Relaxed structures from a DFT study of these cases:
- an O vacancy near the interface of amorphous Al2O3 on amorphous InGaZn4O7
- an O vacancy with added 2 H near the interface of amorphous Al2O3 on amorphous InGaZn4O7

They can include metastable forms and reference structures, such as a clean host or a free molecule. Learned potentials proposed many of the starting structures, and made any amorphous part.

A periodic cell (Al52Ga11H2In11O154Zn44), relaxed in r2SCAN:
274
Lattice="11 0 0 0 11 0 0 0 25.5228" pbc="T T T"
Al 3.614 1.345 0.011
Zn 3.523 4.356 0.068
Zn 0.544 1.319 0.227
O 5.481 3.872 0.173
O 8.555 7.737 0.166
Al 10.67 4.548 0.349
Zn 5.076 8.633 0.413
Ga 6.629 0.482 0.526
Zn 2.204 7.001 0.459
Zn 10.492 7.876 0.497
O 6.997 9.713 0.585
In 7.55 5.791 0.707
O 3.197 8.865 0.801
Zn 8.601 2.291 1.433
O 2.973 5.577 1.431
O 5.991 7.188 1.42
O 3.918 1.867 1.667
O 10.399 1.526 1.809
O 6.852 1.356 2.119
O 7.716 3.952 2.059
O 10.839 4.435 2.129
O 0.881 7.579 2.075
In 7.736 8.427 2.139
In 5.665 3.168 2.29
Zn 4.455 6.484 2.382
O 8.649 6.551 2.523
Zn 1.337 5.645 2.595
Zn 2.367 8.894 2.668
Zn 10.719 10.87 2.785
Ga 3.052 0.944 3.046
O 9.548 9.322 2.951
O 1.673 10.681 2.982
Zn 0.317 2.739 3.168
O 4.86 4.846 3.326
Zn 10.517 7.671 3.53
In 8.926 4.785 3.624
O 3.812 7.893 3.6
O 6.972 9.576 3.668
Zn 6.348 0.576 3.831
O 2.147 2.414 3.793
O 4.424 10.943 3.755
O 5.412 2.446 4.429
O 1.933 5.464 4.449
Zn 5.233 8.996 4.429
Ga 8.681 10.012 4.612
O 10.169 3.33 4.693
In 3.399 3.839 4.692
O 10.312 0.155 4.77
Zn 5.74 5.78 4.805
O 0.982 8.411 4.791
O 9.933 6.339 4.988
Zn 2.626 7.272 5.054
Zn 1.086 10.368 5.197
O 7.699 0.449 5.341
O 7.552 5.01 5.255
O 6.379 7.414 5.528
Zn 4.403 0.674 5.615
In 0.34 4.828 5.748
Zn 9.445 1.616 5.839
Ga 8.157 6.876 5.87
O 8.941 8.676 5.864
O 2.548 0.334 6.098
O 4.676 4.683 6.076
In 6.467 3.277 6.157
O 5.052 9.823 6.206
O 1.892 3.61 6.627
In 10.829 8.042 6.552
O 3.34 7.761 6.772
Zn 1.524 1.697 6.869
Zn 6.685 10.789 6.896
O 5.493 1.48 7.087
O 8.221 2.486 7.124
Zn 5.411 8.153 7.183
Zn 2.988 9.679 7.292
O 0.597 6.243 7.394
O 0.889 9.608 7.363
O 10.752 1.517 7.536
O 8.657 6.817 7.706
Zn 4.675 5.128 7.936
Zn 2.391 6.848 8.131
O 6.225 4.027 8.245
Zn 9.72 2.901 8.442
O 6.805 9.583 8.41
Zn 4.235 1.245 8.531
Ga 1.968 3.859 8.481
O 5.568 6.773 8.52
Zn 0.098 10.882 8.562
Zn 6.976 2.287 8.691
Zn 7.267 5.649 8.738
Zn 10.215 5.76 8.782
O 3.873 10.37 8.926
O 2.618 2.201 8.964
O 3.098 5.179 9.087
In 8.405 8.444 9.126
O 8.786 4.509 9.244
O 0.379 4.042 9.364
O 9.539 10.159 9.642
O 2.291 7.874 9.712
O 5.706 1.39 9.927
Zn 5.7 10.216 9.982
O 8.591 2.07 10.081
O 10.27 7.199 10.133
O 1.141 0.03 10.251
Zn 5.545 7.32 10.359
O 7.506 7.068 10.457
Ga 8.502 0.349 10.697
In 2.838 9.685 10.661
Ga 0.947 7.377 10.791
Ga 8.416 3.78 10.913
In 2.12 1.76 10.972
Zn 3.519 5.189 11.018
O 4.734 8.874 11.194
Zn 0.348 4.411 11.29
Zn 10.769 10.019 11.305
O 7.141 10.366 11.318
Ga 5.469 2.44 11.374
O 6.665 3.856 11.44
O 3.794 3.286 11.604
O 9.562 4.932 11.833
O 1.624 5.884 11.795
Zn 8.933 6.921 11.79
O 3.369 0.374 11.922
O 4.918 6.162 11.934
O 1.109 8.794 11.968
O 9.627 0.323 12.19
O 0.639 2.679 12.174
O 9.323 8.582 12.738
Zn 6.435 5.312 12.754
Zn 4.811 7.934 12.903
Ga 10.128 1.835 13.029
Zn 7.74 9.659 13.008
O 5.635 1.601 13.135
O 8.556 2.811 13.244
Al 4.049 0.688 13.491
Al 1.951 6.383 13.493
Zn 4.174 3.533 13.606
O 7.954 6.108 13.702
Zn 10.974 8.694 13.66
Zn 9.317 4.735 13.784
O 3.069 7.71 13.761
O 2.827 4.941 14.056
O 6.336 8.382 14.085
O 3.166 1.993 14.245
Ga 7.024 2.375 14.201
Zn 1.427 2.788 14.173
O 6.025 4.042 14.337
O 0.502 6.919 14.348
O 4.19 10.15 14.424
O 0.053 1.377 14.501
O 10.93 4.118 14.527
O 7.193 10.707 14.624
O 1.237 9.782 14.748
H 3.375 5.347 14.826
Al 2.829 9.022 14.903
Al 7.497 7.292 14.974
Al 5.777 9.803 15.258
Al 0.308 0.051 15.557
O 7.759 1.897 15.883
O 8.907 7.804 15.933
Al 8.096 0.185 16.037
O 9.682 10.418 15.957
Al 5.904 4.724 16.052
O 4.093 5.482 16.081
O 6.51 6.414 16.14
Al 0.267 6.794 16.08
Al 10.96 3.983 16.244
O 4.804 3.161 16.413
O 1.661 3.258 16.379
H 1.672 6.001 16.447
O 3.082 8.36 16.518
O 5.362 0.149 16.627
Al 3.269 3.977 16.657
O 10.205 5.559 16.738
O 6.303 8.884 16.694
O 7.495 4.254 16.906
O 0.323 8.289 17.047
Al 9.672 8.963 16.982
O 0.897 0.524 17.067
O 9.958 3.022 17.254
Al 4.997 1.691 17.355
Al 8.057 2.643 17.532
Al 3.427 6.4 17.529
Al 1.599 1.935 17.647
Al 8.655 5.394 17.616
Al 6.348 7.415 17.749
Al 1.917 8.692 17.825
O 7.742 10.896 17.767
O 3.313 1.553 18.005
Al 6.092 10.177 18.008
O 3.066 4.68 18.211
O 6.341 2.374 18.338
O 4.988 6.473 18.428
O 7.739 6.596 18.527
O 2.39 7.234 18.659
O 9.513 9.418 18.692
O 2.246 10.051 18.857
O 8.899 1.853 18.997
O 1.104 2.883 19.037
Al 10.232 3.078 19.147
O 5.879 8.768 19.076
Al 8.963 0.108 19.24
O 9.122 4.547 19.155
O 5.141 0.197 19.325
Al 3.361 0.336 19.325
Al 5.827 3.098 19.831
Al 2.513 4.133 19.81
O 6.457 4.715 20.109
O 1.064 5.332 20.088
Al 5.165 5.917 20.108
Al 10.001 8.499 20.089
O 4.022 3.042 20.208
Al 8.137 5.638 20.191
O 0.724 8.419 20.177
O 10.699 0.255 20.291
Al 1.963 6.981 20.37
O 9.301 6.996 20.462
Al 1.187 10.143 20.477
Al 5.007 8.614 20.605
O 7.789 10.792 20.564
O 3.557 5.551 20.687
O 2.476 0.385 20.846
Al 6.156 0.323 20.918
O 10.463 3.053 20.978
O 3.287 8.313 21.003
O 6.017 2.054 21.234
O 5.841 7.14 21.201
Al 0.452 4.431 21.448
Al 10.734 1.445 21.686
O 9.526 9.175 21.66
O 5.286 9.973 21.652
Al 4.382 2.567 21.93
O 2.108 3.808 21.931
O 8.354 5.557 22.041
O 1.81 6.645 22.166
Al 9.022 7.302 22.209
Al 8.427 10.467 22.253
O 0.947 10.062 22.408
O 9.229 1.122 22.538
Al 3.265 5.326 22.54
Al 2.35 0.302 22.646
O 3.995 1.098 22.797
O 4.703 4.069 22.835
Al 2.962 8.047 22.788
O 1.081 1.633 22.9
O 6.843 0.281 22.983
O 10.728 4.833 23
O 7.617 7.953 23.002
Al 5.97 7.204 23.114
O 4.205 6.803 23.175
O 10.431 7.487 23.287
O 7.521 3.368 23.402
Al 8.901 4.592 23.381
Al 10.621 9.294 23.431
Al 5.068 10.513 23.41
O 3.263 9.804 23.493
Al 7.883 1.649 23.559
Al 1.627 3.251 23.747
Al 0.806 6.349 23.701
O 8.971 9.937 23.917
Al 6.021 4.212 24.039
O 2.241 5.043 24.058
O 5.739 8.843 24.107
O 6.553 5.864 24.207
O 1.938 7.834 24.265
Al 7.701 8.877 24.577
O 3.037 2.727 24.69
Al 2.113 9.551 25.033
O 5.042 0.385 25.085
O 0.396 3.14 25.087
O 0.294 9.508 25.129
O 9.05 4.7 25.151
O 7.99 1.46 25.277
O 2.16 0.332 25.383
O 0.324 6.121 25.443

A periodic cell (Al52Ga11H2In11O154Zn44, charge +2), relaxed in r2SCAN:
274
Lattice="11 0 0 0 11 0 0 0 25.5228" pbc="T T T"
O 2.188 0.317 0.027
Al 3.628 1.35 0.054
Zn 3.58 4.385 0.052
Zn 0.556 1.318 0.2
O 5.53 3.89 0.17
O 8.567 7.75 0.185
Al 10.687 4.572 0.359
Zn 2.274 6.947 0.359
Zn 10.525 7.899 0.43
Zn 5.098 8.638 0.394
Ga 6.65 0.495 0.52
O 7.005 9.724 0.6
In 7.565 5.813 0.662
O 3.215 8.83 0.793
Zn 8.627 2.305 1.41
O 2.999 5.59 1.447
O 6.024 7.194 1.441
O 3.969 1.875 1.711
O 10.426 1.551 1.836
O 6.888 1.357 2.131
O 7.769 3.979 2.062
O 0.874 7.599 2.093
In 7.751 8.445 2.137
O 10.853 4.464 2.152
In 5.721 3.183 2.262
Zn 4.473 6.508 2.375
Zn 1.355 5.696 2.569
O 8.713 6.6 2.584
Zn 2.365 8.879 2.613
Zn 10.691 10.889 2.782
Ga 3.066 0.945 3.039
O 9.543 9.349 2.995
O 1.675 10.674 3.036
Zn 0.34 2.766 3.167
O 4.891 4.86 3.31
Zn 10.484 7.655 3.506
In 8.959 4.804 3.631
O 3.807 7.9 3.614
O 6.966 9.576 3.681
O 2.165 2.405 3.823
O 4.411 10.968 3.825
Zn 6.34 0.605 3.854
O 5.484 2.483 4.397
O 1.957 5.452 4.441
Zn 5.247 8.982 4.415
In 3.446 3.837 4.626
Ga 8.666 9.994 4.643
O 10.214 3.362 4.716
O 10.307 0.157 4.806
Zn 5.773 5.743 4.801
O 0.968 8.4 4.831
O 9.963 6.328 5.053
Zn 2.628 7.277 5.054
Zn 1.112 10.36 5.066
O 7.583 4.993 5.271
O 7.676 0.411 5.396
O 6.391 7.373 5.545
Zn 4.326 0.553 5.689
In 0.386 4.826 5.74
Zn 9.433 1.557 5.912
Ga 8.164 6.842 5.913
O 8.935 8.654 5.9
O 4.655 4.662 6.064
O 2.46 0.23 6.181
In 6.466 3.235 6.157
O 5.034 9.744 6.219
In 10.825 7.999 6.564
O 1.831 3.559 6.66
O 3.289 7.687 6.819
Zn 1.486 1.639 6.939
Zn 6.64 10.736 6.926
O 5.427 1.436 7.071
O 8.217 2.479 7.135
Zn 5.348 8.073 7.151
O 0.576 6.175 7.415
Zn 2.893 9.591 7.371
O 10.715 1.458 7.609
O 0.871 9.4 7.621
O 8.678 6.804 7.755
Zn 4.656 5.082 7.934
O 6.225 4.012 8.201
Zn 2.328 6.805 8.2
Zn 9.688 2.852 8.525
Ga 1.955 3.799 8.506
O 5.573 6.719 8.508
O 6.761 9.565 8.472
Zn 4.21 1.198 8.556
Zn 0.079 10.822 8.633
Zn 6.97 2.308 8.737
Zn 7.278 5.585 8.818
Zn 10.201 5.715 8.861
O 2.566 2.12 8.957
O 3.877 10.295 8.952
O 3.108 5.098 9.11
In 8.406 8.46 9.117
O 8.775 4.455 9.35
O 0.368 4.02 9.371
O 9.514 10.13 9.691
O 5.658 1.426 9.943
O 2.404 7.67 9.872
O 8.523 2.029 10.063
Zn 5.68 10.306 10.051
O 10.354 7.156 10.184
Zn 5.586 7.544 10.188
O 1.152 10.972 10.293
O 7.475 7.077 10.44
In 2.809 9.599 10.662
Ga 8.516 0.349 10.778
In 2.148 1.686 11.022
Ga 1.004 7.277 10.951
Ga 8.398 3.675 11.074
Zn 3.407 5.084 11.074
O 6.575 3.957 11.345
Zn 0.332 4.362 11.305
O 4.727 8.776 11.266
Ga 5.409 2.493 11.398
Zn 10.763 10.006 11.407
O 7.121 10.369 11.356
O 3.71 3.223 11.623
Zn 8.947 6.954 11.733
O 3.487 0.275 11.825
O 9.57 4.953 11.835
O 1.653 5.76 11.948
O 1.153 8.775 12.005
O 0.682 2.661 12.147
O 9.684 0.392 12.197
O 4.757 5.96 12.384
O 9.382 8.63 12.666
Zn 6.594 5.25 12.814
O 8.429 2.683 12.893
Zn 4.769 8 13.023
Zn 7.777 9.653 13.027
O 5.61 1.628 13.132
Ga 10.14 1.95 13.11
H 4.303 5.737 13.217
Al 4.099 0.525 13.43
O 8.029 6.236 13.645
Zn 0.01 8.592 13.665
Zn 9.637 5.195 13.787
Al 1.915 6.087 13.763
O 2.988 7.496 13.869
Zn 4.25 3.275 13.969
Ga 7.083 2.4 14.126
O 6.375 8.352 14.122
O 3.143 1.694 14.242
Zn 1.498 2.692 14.165
O 0.245 6.645 14.223
O 6.137 4.061 14.348
O 2.647 4.543 14.295
O 4.223 9.955 14.349
O 0.176 1.196 14.374
O 10.552 3.699 14.411
O 7.199 10.695 14.596
O 1.23 9.595 14.828
Al 7.597 7.329 14.995
Al 2.838 8.874 14.961
Al 5.814 9.78 15.283
Al 0.348 10.973 15.543
O 7.795 1.917 15.768
O 9.163 7.753 15.841
O 9.685 10.393 15.939
Al 8.128 0.209 15.983
O 4.274 5.691 16.015
Al 10.97 6.8 16.022
O 4.557 3.221 16.144
Al 10.749 3.763 16.141
Al 5.888 4.795 16.064
Al 3.038 4.329 16.175
H 1.55 6.078 16.168
O 6.751 6.41 16.203
O 1.498 3.259 16.265
O 5.32 0.138 16.569
O 10.069 5.387 16.58
O 3.156 8.324 16.592
O 6.514 8.933 16.704
O 0.879 0.532 17.04
O 7.379 4.17 16.993
Al 9.717 8.986 17.011
Al 4.827 1.767 17.125
O 0.317 8.217 17.097
O 9.836 2.853 17.271
Al 1.597 1.977 17.548
Al 3.572 6.487 17.489
Al 7.939 2.52 17.552
Al 8.569 5.322 17.595
O 7.745 0.092 17.735
Al 6.446 7.464 17.806
O 3.271 1.525 17.939
O 3 4.756 17.912
Al 1.908 8.625 17.868
Al 6.111 10.27 18.012
O 6.145 2.352 18.201
O 5.081 6.498 18.446
O 7.816 6.608 18.548
O 2.454 7.189 18.663
O 9.437 9.446 18.69
O 2.232 10.038 18.829
O 1.086 2.939 18.928
O 8.756 1.934 19.147
Al 10.193 3.067 19.143
O 9.188 4.579 19.133
O 5.926 8.809 19.05
O 5.107 0.152 19.34
Al 8.941 0.171 19.28
Al 3.342 0.339 19.265
Al 2.493 4.186 19.497
Al 5.747 3.101 19.735
O 3.941 3.122 20.087
O 6.478 4.691 20.074
O 1.133 5.292 20.088
Al 5.21 5.921 20.122
O 0.725 8.416 20.117
Al 9.993 8.516 20.079
Al 8.193 5.627 20.186
O 10.672 0.264 20.258
Al 2.023 6.958 20.364
Al 1.184 10.147 20.425
O 9.325 7.008 20.483
O 3.573 5.585 20.644
Al 5.024 8.648 20.583
O 7.743 10.794 20.567
O 2.445 0.427 20.791
Al 6.105 0.359 20.915
O 10.543 3.025 20.968
O 3.295 8.343 20.993
O 5.894 2.085 21.162
O 5.862 7.171 21.196
Al 0.578 4.359 21.449
Al 10.748 1.422 21.694
O 9.532 9.197 21.662
O 5.283 9.984 21.672
Al 4.232 2.646 21.852
O 8.383 5.55 22.047
O 2.204 3.75 22.055
O 1.829 6.639 22.159
Al 9.031 7.299 22.214
Al 8.399 10.476 22.244
O 0.951 10.07 22.355
O 9.23 1.12 22.528
Al 3.291 5.341 22.529
Al 2.353 0.318 22.589
O 3.96 1.151 22.772
O 4.718 4.096 22.814
Al 2.969 8.078 22.77
O 6.827 0.329 22.984
O 1.07 1.609 22.957
O 10.797 4.808 22.987
O 7.633 7.95 23.015
Al 5.975 7.23 23.101
O 4.211 6.839 23.169
O 10.438 7.498 23.299
O 7.557 3.379 23.401
Al 8.963 4.573 23.357
Al 10.617 9.319 23.388
Al 5.063 10.564 23.404
O 3.251 9.852 23.507
Al 7.896 1.66 23.555
Al 0.817 6.354 23.678
Al 1.651 3.259 23.793
O 8.961 9.952 23.913
Al 6.045 4.219 24
O 2.286 5.09 24.104
O 5.755 8.873 24.109
O 6.537 5.885 24.215
O 1.934 7.869 24.244
Al 7.705 8.888 24.574
O 3.035 2.734 24.764
Al 2.124 9.572 25.035
O 5.054 0.412 25.096
O 0.403 3.152 25.125
O 9.078 4.725 25.14
O 0.3 9.554 25.1
O 8.015 1.47 25.28
O 0.35 6.139 25.447

A periodic cell (Al52Ga11H2In11O154Zn44), relaxed in r2SCAN:
274
Lattice="11 0 0 0 11 0 0 0 25.5228" pbc="T T T"
Al 3.616 1.358 0.062
Zn 3.561 4.4 0.059
Zn 0.545 1.329 0.214
O 5.515 3.901 0.181
O 8.553 7.751 0.176
Al 10.68 4.576 0.362
Zn 2.231 6.987 0.408
Zn 10.506 7.909 0.449
Zn 5.081 8.64 0.398
Ga 6.637 0.504 0.526
O 6.996 9.734 0.589
In 7.553 5.811 0.681
O 3.203 8.856 0.802
Zn 8.606 2.309 1.435
O 2.98 5.603 1.446
O 5.999 7.198 1.437
O 3.943 1.879 1.717
O 10.41 1.558 1.833
O 6.862 1.372 2.129
O 7.745 3.982 2.075
O 0.869 7.605 2.086
In 7.737 8.447 2.126
O 10.843 4.468 2.151
In 5.684 3.196 2.288
Zn 4.45 6.518 2.391
Zn 1.341 5.697 2.587
O 8.678 6.591 2.563
Zn 2.354 8.907 2.641
Zn 10.714 10.888 2.785
O 9.535 9.357 2.934
O 1.661 10.685 3.021
Ga 3.037 0.954 3.066
Zn 0.318 2.767 3.175
O 4.848 4.873 3.326
Zn 10.471 7.678 3.523
In 8.93 4.813 3.647
O 3.788 7.915 3.617
O 6.944 9.599 3.638
O 2.144 2.434 3.808
O 4.394 10.983 3.822
Zn 6.296 0.629 3.857
O 5.47 2.512 4.393
O 1.941 5.471 4.445
Zn 5.256 8.968 4.428
Ga 8.637 10.025 4.584
O 10.18 3.357 4.711
In 3.405 3.843 4.687
O 10.269 0.166 4.768
Zn 5.726 5.752 4.824
O 0.905 8.366 4.833
O 9.944 6.296 5.025
Zn 2.592 7.308 5.065
Zn 0.991 10.309 5.22
O 7.668 0.453 5.341
O 7.551 5.017 5.279
O 6.34 7.392 5.532
Zn 4.299 0.533 5.71
In 0.366 4.825 5.742
O 8.908 8.639 5.765
Zn 9.414 1.584 5.888
Ga 8.109 6.869 5.897
O 2.439 0.234 6.134
O 4.645 4.669 6.094
In 6.439 3.247 6.183
O 5.101 9.784 6.19
O 1.835 3.591 6.622
In 10.727 7.942 6.589
O 3.265 7.764 6.805
Zn 6.663 10.826 6.913
Zn 1.514 1.65 6.961
O 5.395 1.476 7.053
O 8.177 2.456 7.142
Zn 5.346 8.177 7.212
O 0.572 6.17 7.414
O 0.75 9.524 7.401
Zn 2.801 9.622 7.407
O 10.695 1.488 7.543
O 8.752 6.901 7.708
Zn 4.697 5.142 7.969
O 6.25 4.049 8.22
Zn 2.356 6.795 8.171
O 6.784 9.649 8.431
Zn 9.7 2.864 8.498
Ga 1.994 3.811 8.5
O 5.621 6.789 8.49
Zn 4.228 1.213 8.594
Zn 0.044 10.857 8.595
O 2.49 2.051 8.769
Zn 6.959 2.332 8.781
Zn 7.309 5.64 8.831
Zn 10.256 5.715 8.918
O 3.836 10.319 8.905
O 3.104 5.148 9.057
In 8.352 8.5 9.15
O 8.8 4.467 9.289
O 0.412 3.998 9.402
O 9.536 10.128 9.662
O 2.335 7.784 9.772
O 5.693 1.374 9.954
O 8.574 2.031 10.051
Zn 5.713 10.269 10.06
O 1.126 10.941 10.233
O 10.405 7.116 10.251
Zn 5.561 7.354 10.336
O 7.553 7.064 10.403
In 2.853 9.626 10.678
Ga 8.558 0.351 10.767
In 2.074 1.679 10.909
Ga 8.393 3.682 11.021
Ga 1.072 7.274 10.961
O 3.617 3.125 11.093
Zn 3.558 5.07 11.119
O 4.78 8.903 11.22
O 6.595 3.862 11.338
O 7.216 10.306 11.325
Ga 5.332 2.486 11.403
Zn 0.366 4.391 11.363
Zn 10.765 9.926 11.38
O 9.56 4.888 11.835
O 4.942 6.234 11.813
Zn 8.954 6.894 11.794
O 3.4 0.327 11.851
O 1.727 5.763 11.939
O 1.208 8.779 12.017
O 9.739 0.366 12.173
O 0.686 2.654 12.157
O 9.426 8.615 12.674
Zn 6.254 5.184 12.829
H 4.634 4.254 12.864
Zn 4.814 7.888 12.932
O 8.482 2.675 12.962
Zn 7.8 9.622 13.028
O 5.617 1.587 13.123
Ga 10.179 1.897 13.094
Al 4.068 0.563 13.436
O 7.926 6.203 13.555
Al 2.014 6.117 13.733
Zn 0.06 8.581 13.683
Zn 9.123 4.741 13.774
O 3.096 7.515 13.85
Zn 4.231 3.342 14.049
O 6.394 8.363 14.108
Ga 7.084 2.341 14.151
Zn 1.492 2.756 14.162
O 3.145 1.748 14.267
O 0.447 6.757 14.312
O 0.189 1.236 14.421
O 2.503 4.567 14.417
O 4.233 10.008 14.362
O 10.525 3.754 14.457
O 6.508 4.08 14.509
O 7.234 10.702 14.605
O 1.284 9.641 14.839
Al 7.615 7.292 14.94
Al 2.884 8.888 14.932
Al 5.823 9.784 15.247
Al 0.38 10.99 15.565
O 7.819 1.898 15.828
O 9.146 7.771 15.821
Al 8.146 0.195 16.012
Al 0.057 6.779 16.037
O 9.714 10.404 15.963
O 4.57 3.233 16.112
Al 5.953 4.801 16.084
O 4.311 5.679 16.051
Al 10.761 3.813 16.168
Al 3.012 4.359 16.204
O 6.802 6.423 16.223
O 1.484 3.269 16.334
H 1.591 6.045 16.38
O 5.33 0.164 16.566
O 10.09 5.43 16.644
O 3.17 8.325 16.578
O 6.434 8.935 16.706
Al 9.73 8.97 16.995
O 0.874 0.539 17.084
Al 4.826 1.782 17.103
O 7.386 4.195 17.115
O 0.332 8.223 17.103
O 9.851 2.901 17.308
Al 3.579 6.487 17.493
Al 1.589 1.99 17.579
Al 7.952 2.543 17.563
Al 8.596 5.352 17.639
O 7.745 0.032 17.758
Al 6.457 7.471 17.799
Al 1.931 8.631 17.839
O 3.277 1.538 17.946
O 3.054 4.738 17.963
Al 6.091 10.26 17.994
O 6.137 2.34 18.207
O 5.086 6.525 18.464
O 7.817 6.627 18.591
O 2.473 7.211 18.675
O 9.461 9.429 18.693
O 2.235 10.03 18.834
O 1.097 2.929 18.988
O 8.762 1.917 19.143
O 5.955 8.82 19.074
Al 10.191 3.073 19.159
O 9.2 4.594 19.187
O 5.096 0.14 19.343
Al 8.936 0.149 19.268
Al 3.337 0.341 19.259
Al 2.502 4.182 19.533
Al 5.749 3.1 19.732
O 3.95 3.11 20.119
O 6.47 4.689 20.095
O 1.133 5.308 20.094
Al 5.208 5.925 20.123
Al 10.001 8.509 20.088
Al 8.183 5.639 20.21
O 0.731 8.415 20.155
O 10.676 0.261 20.27
Al 2.023 6.971 20.367
Al 1.186 10.147 20.427
O 9.345 7.001 20.511
Al 5.035 8.648 20.585
O 7.752 10.795 20.579
O 3.577 5.58 20.659
O 2.451 0.419 20.797
Al 6.106 0.346 20.887
O 10.522 3.031 20.99
O 3.308 8.344 21.008
O 5.918 2.073 21.161
O 5.862 7.168 21.209
Al 0.555 4.376 21.448
Al 10.746 1.424 21.697
O 9.531 9.199 21.671
O 5.296 9.985 21.679
Al 4.274 2.631 21.861
O 2.177 3.772 22.053
O 8.357 5.567 22.071
O 1.83 6.649 22.167
Al 9.031 7.31 22.23
Al 8.4 10.48 22.253
O 0.95 10.078 22.371
O 9.232 1.124 22.543
Al 3.281 5.337 22.531
Al 2.354 0.319 22.593
O 3.968 1.146 22.775
O 4.715 4.087 22.826
Al 2.975 8.074 22.78
O 6.833 0.324 23.013
O 1.075 1.616 22.952
O 10.776 4.831 22.986
O 7.625 7.964 23.018
Al 5.973 7.228 23.107
O 4.211 6.828 23.18
O 10.438 7.507 23.311
O 7.548 3.381 23.41
Al 8.951 4.583 23.368
Al 10.618 9.324 23.397
Al 5.066 10.566 23.407
O 3.254 9.852 23.508
Al 7.897 1.662 23.567
Al 0.818 6.361 23.688
Al 1.649 3.263 23.788
O 8.964 9.955 23.922
Al 6.037 4.223 24.015
O 2.274 5.09 24.105
O 5.743 8.87 24.113
O 6.537 5.886 24.223
O 1.938 7.87 24.256
Al 7.696 8.899 24.576
O 3.036 2.743 24.76
Al 2.119 9.58 25.035
O 5.042 0.419 25.1
O 0.398 3.16 25.117
O 9.067 4.723 25.149
O 0.296 9.552 25.108
O 8.011 1.478 25.292
O 0.334 6.145 25.448
O 2.172 0.333 25.517
